Relaxed crystal structures

LiCu4FeO8 (F-43m), relaxed in r2SCAN+U:
{"group": "F-43m", "cell": {"a": 8.224}, "sites": [["Li", "4a", 0, 0, 0], ["Cu", "16e", 0.6269, 0.6269, 0.6269], ["Fe", "4c", 0.25, 0.25, 0.25], ["O", "16e", 0.3821, 0.3821, 0.3821], ["O", "16e", 0.8638, 0.8638, 0.8638]]}
